Relaxed structures: Im-3m Na(100) on Pm-3m YPd3(111)

5 cells of Na(100) on 3 of YPd3(111), with [01-1] along [10-1]; the film is strained by +1.4% and −2.4% in the plane and +1.3% along its normal. The learned potential PET-MAD placed the film on the substrate, for up to three pairs of terminations. DFT then relaxed up to 6 Å on each side of the interface, with the rest of the substrate held and the rest of the film rigid, and the same atoms of each slab alone.

The interface (Na30Pd45Y15), relaxed in r2SCAN+rVV10:
90
Lattice="5.7742 0 0 -2.8871 15.0018 0 0 0 35.84" pbc="T T F"
Y 0.001 3.341 6.904
Y 2.888 8.342 6.904
Y 0.001 13.343 6.904
Pd 1.441 0.837 7.013
Pd 4.325 0.841 7.013
Pd 2.886 3.338 7.013
Pd 1.438 5.841 7.013
Pd 4.328 5.838 7.013
Pd -0.001 8.339 7.013
Pd -1.449 10.842 7.013
Pd 1.441 10.838 7.013
Pd 2.886 13.339 7.013
Y 5.77 0.002 9.313
Pd 1.431 2.51 9.294
Pd 4.341 2.512 9.293
Pd -0.003 4.99 9.294
Y 2.882 5.003 9.313
Pd 1.454 7.513 9.293
Pd 4.318 7.51 9.294
Y -0.005 10.003 9.313
Pd 2.884 9.991 9.294
Pd -1.433 12.513 9.293
Pd 1.431 12.511 9.294
Pd -0.003 14.992 9.294
Pd 0 1.667 11.65
Y 2.887 1.667 11.65
Pd 1.444 4.167 11.65
Pd 4.331 4.167 11.65
Y 0 6.668 11.65
Pd 2.887 6.668 11.65
Pd -1.443 9.168 11.65
Pd 1.444 9.168 11.65
Pd 0 11.668 11.65
Y 2.887 11.668 11.65
Pd -1.443 14.168 11.65
Pd 1.444 14.168 11.65
Pd 1.432 0.829 14.005
Pd 4.333 0.823 13.993
Y -0.011 3.336 13.989
Pd 2.874 3.35 14.001
Pd 1.458 5.833 14
Pd 4.319 5.83 13.999
Pd 0.013 8.349 13.995
Y 2.905 8.342 13.997
Pd -1.43 10.832 14.001
Pd 1.443 10.835 14.006
Y 0.002 13.335 14.003
Pd 2.884 13.343 14.005
Pd 2.873 0.011 16.338
Y 5.761 -0.001 16.338
Pd 1.415 2.506 16.319
Pd 4.258 2.467 16.297
Pd 0.013 5.026 16.301
Pd -1.366 7.479 16.319
Pd 1.48 7.514 16.306
Y 0.012 10.009 16.336
Pd 2.9 10.036 16.339
Pd -1.463 12.493 16.323
Y 2.897 5.004 16.361
Pd 1.463 12.495 16.355
Na -0.301 3.381 18.632
Na 2.666 1.661 18.685
Na 0.354 6.606 18.67
Na 3.129 8.354 18.672
Na -0.057 13.302 18.742
Na 2.96 11.713 18.762
Na 5.303 0.191 20.203
Na 0.464 9.801 20.177
Na 4.033 6.057 21.037
Na 1.629 3.76 21.153
Na 1.862 0.238 22.514
Na 3.919 9.572 22.518
Na 1.474 12.438 22.472
Na 1.189 6.916 22.645
Na 4.505 2.977 22.718
Na 4.324 0.416 24.971
Na 1.437 3.416 24.971
Na 4.324 6.417 24.971
Na 1.437 9.417 24.971
Na -1.45 12.417 24.971
Na 1.429 0.406 27.073
Na 4.316 3.406 27.073
Na 1.429 6.406 27.073
Na -1.458 9.407 27.073
Na 1.429 12.407 27.073
Na 4.318 0.409 29.208
Na 1.431 3.409 29.208
Na 4.318 6.41 29.208
Na 1.431 9.41 29.208
Na -1.457 12.41 29.208

The strained slab of Im-3m Na(100) alone (Na30), relaxed in r2SCAN+rVV10:
30
Lattice="5.7742 0 0 -2.8871 15.0018 0 0 0 24" pbc="T T F"
Na 1.454 0.426 6.708
Na 4.345 3.414 6.717
Na 1.464 6.413 6.694
Na -1.43 9.423 6.696
Na 1.455 12.434 6.701
Na 4.339 0.424 8.882
Na 1.451 3.422 8.883
Na 4.343 6.413 8.874
Na 1.454 9.417 8.873
Na -1.438 12.417 8.878
Na 1.449 0.416 10.964
Na 4.337 3.419 10.967
Na 1.453 6.423 10.966
Na -1.437 9.417 10.965
Na 1.446 12.421 10.967
Na 4.336 0.419 13.069
Na 1.449 3.42 13.069
Na 4.336 6.42 13.069
Na 1.449 9.42 13.069
Na -1.438 12.421 13.069
Na 1.441 0.409 15.172
Na 4.328 3.409 15.172
Na 1.441 6.41 15.172
Na -1.446 9.41 15.172
Na 1.441 12.41 15.172
Na 4.329 0.412 17.306
Na 1.442 3.413 17.306
Na 4.329 6.413 17.306
Na 1.442 9.413 17.306
Na -1.445 12.414 17.306
